Relaxed surfaces of Ba2Sr2Ni8BiV7O32 (P1)

Miller indices refer to the conventional cell with roughly a = 8.4 Å, b = 9.7 Å, c = 9.7 Å, alpha = 79.5°, beta = 115.7°, gamma = 115.7°. A slab's termination, or an adsorbate's site, needn't be the most stable one. Unless it was free, the lattice is the bulk crystal's, which may come from another functional.

A (100) slab (4 Ba, 2 Bi, 16 Ni, 64 O, 4 Sr and 14 V atoms), relaxed in r2SCAN+U with the first 45 atoms held:
104
Lattice="9.7042 0 0 -1.7187 9.5479 0 0 0 30.2159" pbc="T T F"
O 6.416 2.717 12.115
Ba 4.336 4.535 12.477
O 1.562 1.458 12.709
O 6.872 7.803 12.712
V 5.188 7.831 12.819
O 9.076 3.156 12.989
Ni 0.719 4.807 13.048
O 4.716 9.478 13.121
O 1.937 6.463 13.216
V 1.546 8.111 13.317
V 7.393 3.242 13.407
O -0.16 8.2 13.351
O 4.206 1.845 13.61
Ni 8.25 6.599 13.637
O 6.955 4.891 13.766
Sr 9.235 0.433 14.03
V 2.509 2.067 13.954
O 2.175 3.732 14.027
O 4.769 6.774 14.072
O 7.106 2.144 14.691
O 2.319 8.746 14.739
Ni 5.599 0.714 14.763
O -0.131 5.421 14.795
O 4.623 4.461 15.348
O 7.512 7.411 15.345
O 2.078 1.239 15.421
Ni 6.074 5.834 15.372
Ba 2.45 6.095 15.874
O 5.106 9.248 16.066
O -0.315 2.944 16.165
V -0.602 4.611 16.272
O 4.868 1.361 16.491
Ni 1.635 9.501 16.503
O 7.418 4.821 16.607
O 0.208 8.039 16.685
O 9.538 0.238 16.772
V 8.219 8.121 16.762
Bi 4.299 3.249 16.892
O 5.178 6.625 17.033
Ni 1.124 1.819 17.092
O 2.316 3.492 17.176
V 4.659 8.252 17.36
Sr 7.47 1.849 17.491
O 0.346 5.233 17.544
O 2.957 8.247 17.458
O 3.63 2.139 8.042
O 8.224 1.684 8.324
O 1.333 4.385 8.538
Ni 0.062 2.922 8.64
Ba 5.791 3.099 9.028
O -1.015 6.178 9.304
O 6.552 7.96 9.313
V 2.991 1.477 9.41
O 1.475 9.325 9.363
O 1.253 1.74 9.624
O 3.917 5.114 9.62
Bi 7.92 0.324 9.797
V 2.157 5.122 9.815
Ni 5.334 6.534 9.802
O 1.758 6.762 10.032
O 5.907 0.432 10.141
O 8.766 3.556 10.185
Ni 2.922 8.338 10.283
O 6.502 5.195 10.545
V 8.253 5.191 10.518
Sr -0.394 8.244 10.641
O 3.94 2.176 10.687
O 1.684 4.256 11.269
O 4.424 7.304 11.323
O 9.14 0.678 11.351
Ni 0.427 2.46 11.362
Ni 5.124 1.113 11.942
O -0.704 5.876 11.941
O 2.123 8.989 11.945
O 2.607 0.773 18.187
O 7.706 7.273 18.178
O 5.612 3.718 18.307
Ni 6.521 5.527 18.254
O 0.115 2.357 18.834
O 5.436 8.903 18.791
Ni 1.458 4.174 18.863
O 2.824 5.786 19.032
O 7.726 4.519 19.481
Ba 0.706 7.637 19.489
V 3.234 1.348 19.725
O 4.968 1.345 19.756
O 5.526 6.181 19.939
Ni 6.9 7.834 19.883
O 2.763 3.007 19.999
O 7.98 9.455 20.176
Ni 6.211 0.021 20.344
V 9.33 1.552 20.328
V 3.815 6.239 20.35
O 7.558 1.561 20.447
O 0.609 4.978 20.576
O 3.486 7.892 20.726
Sr 5.837 3.518 20.802
O 2.766 0.323 20.891
V 8.533 5.141 20.85
O 8.243 6.827 20.885
Ni 1.831 3.795 21.495
O 0.473 2.348 21.562
O 3.463 5.077 21.571
O 7.776 4.392 22.109

A (100) slab (4 Ba, 2 Bi, 16 Ni, 64 O, 4 Sr and 14 V atoms), relaxed in r2SCAN+U with the first 44 atoms held:
104
Lattice="9.7042 0 0 -1.7187 9.5479 0 0 0 30.1663" pbc="T T F"
Ba 6.056 3.054 12.45
O -0.992 6.207 12.643
O 1.572 9.452 12.742
V 3.004 1.57 12.849
Ni 5.241 6.46 13.079
O 6.755 7.868 13.067
O 1.319 1.78 13.183
O 3.813 4.998 13.262
V 2.121 5.08 13.338
O 1.72 6.745 13.349
Bi 7.905 0.208 13.468
O 8.784 3.584 13.61
Ni 3.011 8.326 13.669
O 5.922 0.451 13.752
V 8.264 5.211 13.936
O 6.563 5.206 14.034
O 3.952 2.192 14.121
Sr -0.347 8.357 14.067
Ni 0.407 2.485 14.835
O 1.611 4.249 14.778
O 4.486 7.271 14.795
O 9.189 0.689 14.915
Ni 5.11 1.11 15.434
O -0.705 5.879 15.371
O 2.094 8.94 15.371
O 6.416 2.717 15.587
Ba 4.336 4.535 15.949
O 1.562 1.458 16.18
O 6.872 7.803 16.183
V 5.188 7.831 16.291
O 9.076 3.156 16.46
Ni 0.719 4.807 16.519
O 4.716 9.478 16.592
O 1.937 6.463 16.687
V 1.546 8.111 16.788
O -0.16 8.2 16.822
V 7.393 3.242 16.878
O 4.206 1.845 17.082
Ni 8.25 6.599 17.108
O 6.955 4.891 17.237
V 2.509 2.067 17.425
Sr 9.235 0.433 17.501
O 2.175 3.732 17.498
O 4.769 6.774 17.543
O 8.364 4.012 8.037
O 5.823 5.963 8.554
O -1.556 9.234 8.649
Ni 7.071 7.474 8.707
Ba 7.892 1.677 9.156
O 0.933 4.84 9.335
V -0.778 4.782 9.376
O 3.391 7.86 9.37
O 2.889 0.236 9.468
O 5.481 3.253 9.643
O 8.433 6.482 9.658
Ni 4.276 1.604 9.825
V 5.187 4.996 9.798
V 1.227 0.246 9.889
O 3.506 5.092 10.009
O 6.088 8.31 10.152
O 0.846 1.926 10.252
Ni 2.165 3.66 10.306
O 5.789 0.654 10.507
V 4.378 8.487 10.502
Sr 1.413 6.984 10.629
O 8.438 3.765 10.675
O -0.72 8.709 11.203
O 5.945 5.605 11.271
Ni 7.507 7.184 11.337
O 3.444 2.419 11.366
O 8.228 1.42 11.912
Ni -0.03 2.804 11.944
O 1.382 4.358 11.954
O 3.977 7.737 12.019
Ni 5.59 0.722 18.243
O 7.102 2.15 18.164
O -0.129 5.426 18.208
O 2.345 8.769 18.178
O 7.561 7.473 18.849
O 2.113 1.2 18.889
O 4.57 4.471 18.912
Ni 6.034 5.865 18.86
O 5.13 9.232 19.404
Ba 2.354 6.108 19.461
O -0.313 2.899 19.68
V -0.633 4.612 19.683
Ni 1.689 9.445 19.914
O 4.847 1.379 20.043
O 7.371 4.807 20.015
O 0.279 8.097 20.152
V -1.408 8.142 20.305
O 9.635 0.323 20.406
Ni 1.16 1.912 20.406
Bi 4.373 3.302 20.532
O 5.153 6.597 20.613
Sr 7.471 1.691 20.771
V 4.649 8.31 20.787
O 0.262 5.237 20.879
O 2.938 8.261 20.856
O 2.424 3.25 21.013
Ni 6.574 5.646 21.569
O 7.725 7.221 21.598
O 5.752 3.837 21.905
O 5.242 9.182 22.049

A (-111) slab (4 Ba, 2 Bi, 16 Ni, 64 O, 4 Sr and 14 V atoms), relaxed in r2SCAN+U with the first 46 atoms held:
104
Lattice="9.6665 0 0 1.6805 9.5474 0 0 0 30.231" pbc="T T F"
O 9.25 7.71 12.129
Ba 11.293 9.48 12.521
O 7.109 3.214 12.578
O 4.495 6.416 12.721
V 8.79 3.249 12.779
O 6.613 8.113 13.01
Ni 3.568 0.227 13.133
O 2.34 1.9 13.216
O 9.221 4.891 13.181
V 2.718 3.557 13.307
O 4.429 3.65 13.33
V 8.289 8.227 13.428
Ni 5.736 2.054 13.578
O 1.815 6.805 13.563
O 7.044 0.326 13.778
Sr 6.553 5.437 13.924
O 9.195 2.159 14.025
V 3.506 7.015 13.959
O 3.809 8.684 14.122
O 1.949 4.197 14.736
O 8.587 7.138 14.71
O 4.425 0.922 14.822
Ni 10.121 5.738 14.784
O 6.676 2.875 15.121
Ni 7.928 1.248 15.366
O 3.932 6.173 15.409
O 11.001 9.305 15.579
Ba 1.78 1.51 15.918
O 8.92 4.785 16.145
O 6.239 7.983 16.146
V 4.852 0.082 16.292
O 1.271 6.615 16.423
Ni 2.632 4.974 16.518
O 6.54 0.306 16.645
O 3.822 3.382 16.725
O 6.26 5.494 16.704
Bi 5.802 3.556 16.8
V 1.664 8.247 16.863
O 8.753 2.118 17.019
Ni 4.813 6.852 17.088
O 3.351 8.399 17.26
V 9.306 3.727 17.403
O 1.326 3.731 17.531
Sr 8.268 6.957 17.469
O 3.848 0.629 17.55
O 10.296 8.711 18.146
O 2.31 7.266 8.08
O 4.842 9.107 8.103
O 7.463 6.354 8.596
Ni 5.974 7.666 8.628
Ba 9.7 8.019 9.115
O 5.231 1.7 9.33
O 2.641 4.851 9.291
V 2.92 6.52 9.415
O 0.18 0.553 9.451
O 7.468 3.619 9.457
Bi 2.229 0.499 9.608
O 4.678 6.668 9.693
Ni 8.577 2.03 9.788
O 2.569 2.431 9.931
V 7.789 5.244 9.877
O 6.888 8.577 10.11
Ni 1.278 3.827 10.277
O 9.497 5.37 10.268
V 5.686 0.666 10.51
O 7.425 0.685 10.551
Sr 4.667 3.841 10.571
O 1.953 7.168 10.7
O 6.773 5.683 11.178
O 9.576 2.695 11.311
Ni 5.588 7.437 11.36
O 4.311 9.083 11.4
O 2.133 4.437 11.933
O 4.94 1.266 11.958
Ni 10.485 6.073 11.963
O 3.446 5.708 18.21
Ni 7.53 0.905 18.276
O 6.231 2.463 18.427
O 8.469 4.269 18.839
O 5.797 7.349 18.853
Ni 4.433 9.116 18.878
O 1.495 1.237 19.106
O 8.018 9.39 19.471
Ba 3.569 3.038 19.616
O 10.643 6.289 19.636
V 2.718 6.314 19.684
O 8.472 1.528 19.998
Ni 7.084 3.197 20.002
O 5.952 4.824 20.137
O 3.152 7.967 20.061
V 6.316 6.483 20.303
V 0.503 1.658 20.426
Ni 9.438 4.987 20.354
O 8.085 6.508 20.426
O 3.717 0.319 20.575
V 5.498 0.462 20.843
O 0.774 3.325 20.797
Sr 9.909 8.455 20.752
O 3.126 5.307 20.89
O 5.774 2.147 20.998
Ni 4.163 8.719 21.525
O 0.894 0.505 21.641
O 5.485 7.239 21.568
O 7.915 9.227 22.087

A (1-10) slab (4 Ba, 2 Bi, 16 Ni, 64 O, 4 Sr and 14 V atoms), relaxed in r2SCAN+U with the first 45 atoms held:
104
Lattice="9.6665 0 0 -1.8942 9.5175 0 0 0 30.2419" pbc="T T F"
O 4.495 4.25 12.158
Sr 6.553 2.703 12.272
O -0.417 5.568 12.693
O 1.928 8.773 12.7
Bi 3.908 8.837 12.878
O 1.815 3.904 13.019
Ni 0.454 2.284 13.081
O 8.92 0.64 13.322
O 4.334 6.9 13.25
V 3.506 3.761 13.444
V 7.412 8.517 13.416
O -0.568 8.426 13.507
O 6.613 5.204 13.591
Ni 2.632 0.498 13.715
O 3.932 2.128 13.826
O 8.587 3.298 14.049
V 8.289 4.979 13.961
O 6.26 0.72 14.221
Ba 1.627 6.498 14.25
O 1.271 1.694 14.844
O 3.809 4.787 14.769
O 6.61 7.877 14.821
Ni 5.248 6.255 14.884
O -0.942 5.853 15.398
O 1.565 9.267 15.431
Ni 4.813 1.372 15.473
O 6.239 2.834 15.649
Sr 8.268 1.167 15.811
O 1.335 4.154 16.221
O 4.021 7.342 16.157
V 1.664 2.494 16.332
O 6.106 5.504 16.549
Ni 7.417 7.185 16.518
O 3.351 2.309 16.716
O -0.877 8.708 16.675
V 0.804 8.587 16.838
V 6.532 3.858 16.946
O 1.209 6.932 16.902
O 5.723 0.499 17.076
Ni -0.058 5.332 17.159
O 8.22 3.755 17.351
V 4.398 8.414 17.425
O 6.109 8.461 17.508
O 0.63 1.879 17.551
Ba 3.461 5.11 17.728
O 6.958 4.818 8.139
O -0.12 2.796 8.544
O 2.686 5.603 8.587
Ni 1.123 4.285 8.701
O 2.312 0.862 9.33
Sr 4.881 4.126 9.351
V 7.702 5.506 9.433
O 7.436 7.185 9.364
O 2.695 8.419 9.448
O 6.94 2.076 9.587
Ni 5.573 0.6 9.739
O -0.19 5.344 9.674
V 8.7 2.002 9.776
V 2.991 6.766 9.832
O 9.119 0.363 9.881
O 2.148 3.506 10.161
O 4.68 6.652 10.294
Ni 6.123 8.296 10.28
V 2.664 1.878 10.542
O 4.431 1.92 10.576
Ba -0.092 8.145 10.701
O 6.789 4.86 10.769
O 1.983 6.31 11.12
O 6.687 0.005 11.186
O -0.527 2.82 11.287
Ni 0.768 4.587 11.364
O 1.901 1.247 11.976
Ni 5.637 5.962 12.005
O 6.835 7.674 12.002
O 8.335 6.554 18.142
O 5.531 3.337 18.212
Ni 4.393 1.647 18.332
O 1.263 9.464 18.256
Ni -0.473 2.969 18.93
O 3.604 7.814 18.87
O 0.833 4.748 18.955
O 8.033 1.196 19.236
Sr -1.384 9.304 19.237
O 3.182 2.697 19.558
O 5.659 5.785 19.917
Ni 2.073 8.862 19.936
O 5.308 0.982 20.048
Bi 7.683 6.008 19.986
O 7.852 3.983 20.186
O 1.019 7.206 20.194
V 1.342 5.583 20.43
V 7.002 0.816 20.543
Ni 4.395 7.076 20.498
O 0.509 2.214 20.552
O 3.084 5.545 20.617
O 2.528 0.328 20.831
V 2.26 2.008 20.848
O 7.871 7.646 21.006
O 5.227 8.72 21.039
Ba 5.098 3.568 21.179
Ni 8.927 3.253 21.615
O 0.346 4.903 21.655
O 7.387 1.951 21.792
O 2.866 2.687 22.219

A (10-1) slab (4 Ba, 2 Bi, 16 Ni, 64 O, 4 Sr and 14 V atoms), relaxed in r2SCAN+U with the first 49 atoms held:
104
Lattice="9.6942 0 0 1.9136 9.5107 0 0 0 30.3943" pbc="T T F"
O 6.311 5.141 12.07
Sr 8.404 6.761 12.313
O 3.994 0.889 12.536
O 1.416 3.903 12.729
V 1.759 5.559 12.865
O 6.221 2.513 13.021
Ni 7.582 0.896 13.058
O 3.455 5.715 13.211
O 10.858 8.892 13.291
V 6.637 4.156 13.408
V 2.835 8.996 13.393
O 1.287 1.144 13.468
O 5.902 7.244 13.546
Ni 9.705 2.743 13.696
O 8.329 4.353 13.785
O 8.41 8.988 14.003
Bi 6.422 9.137 13.985
O 10.432 6.162 14.096
Ba 3.514 3.018 14.239
O 5.634 4.66 14.69
O 8.298 1.612 14.829
Ni 4.517 6.383 14.816
O 3.348 8.14 14.817
O 0.911 3.332 15.426
Ni 9.319 5.013 15.422
O 3.539 0.424 15.565
O 8.172 6.701 15.615
Sr 10.198 8.364 15.782
O 3.29 5.42 16.149
O 5.866 2.142 16.183
V 7.563 2.15 16.308
O 5.517 7.132 16.431
Ni 4.119 8.74 16.574
O 8.06 3.785 16.656
O 0.993 0.863 16.819
V 1.412 2.503 16.883
V 7.198 7.23 16.888
O 3.108 2.615 17.002
O 10.324 5.758 17.021
Ni 4.432 1.053 17.218
O 7.632 8.881 17.22
V 2.305 6.007 17.399
O 7.952 1.022 17.538
O 2.583 7.694 17.479
Ba 5.385 4.44 17.684
O 7.494 6.184 18.185
O 0.656 3.17 18.289
Ni 8.944 4.713 18.269
O 4.945 9.355 18.321
O 6.366 7.758 8.159
O 6.955 0.378 8.564
O 4.725 3.711 8.577
Ni 5.73 1.897 8.685
O 9.316 2.407 9.311
Sr 6.598 5.581 9.345
O 1.966 4.296 9.389
V 5.831 8.627 9.449
O 4.131 8.684 9.374
O 4.412 0.836 9.64
O 9.069 7.217 9.717
V 3.636 4.271 9.796
Ni 10.245 5.595 9.813
V 9.461 8.938 9.838
O 11.153 8.999 9.986
O 6.689 2.785 10.124
O 4.087 5.916 10.236
Ni 2.79 7.603 10.332
V 8.384 2.973 10.508
O 8.681 4.712 10.542
Ba 1.727 1.469 10.678
O 6.279 7.604 10.793
O 3.873 3.216 11.102
O 6.813 0.087 11.295
Ni 5.337 1.69 11.331
O 1.404 6.391 11.369
O 8.86 2.152 11.968
Ni 4.906 6.662 11.955
O 3.594 8.288 11.996
O 2.718 5.107 18.845
Ni 6.655 0.162 18.857
O 5.246 1.857 18.926
O 9.932 8.103 19.062
Sr 0.467 0.299 19.391
O 7.573 3.846 19.449
O 5.063 6.867 19.696
V 5.388 8.576 19.796
Ni 1.459 3.737 19.967
O 9.824 5.435 20.038
O 7.11 8.721 20.151
O 2.911 2.431 20.313
V 4.574 2.539 20.416
Ni 3.592 5.863 20.388
V 10.224 7.108 20.407
O 7.746 0.744 20.511
O 4.836 4.272 20.515
O 2.201 7.185 20.777
O 10.069 2.404 20.894
O 4.391 9.151 20.938
Bi 8.097 2.703 21.04
Ba 7.128 5.929 21.101
Ni 8.225 9.448 21.545
O 5.376 1.658 21.664
O 9.17 7.682 21.657
O 7.615 3.846 22.552
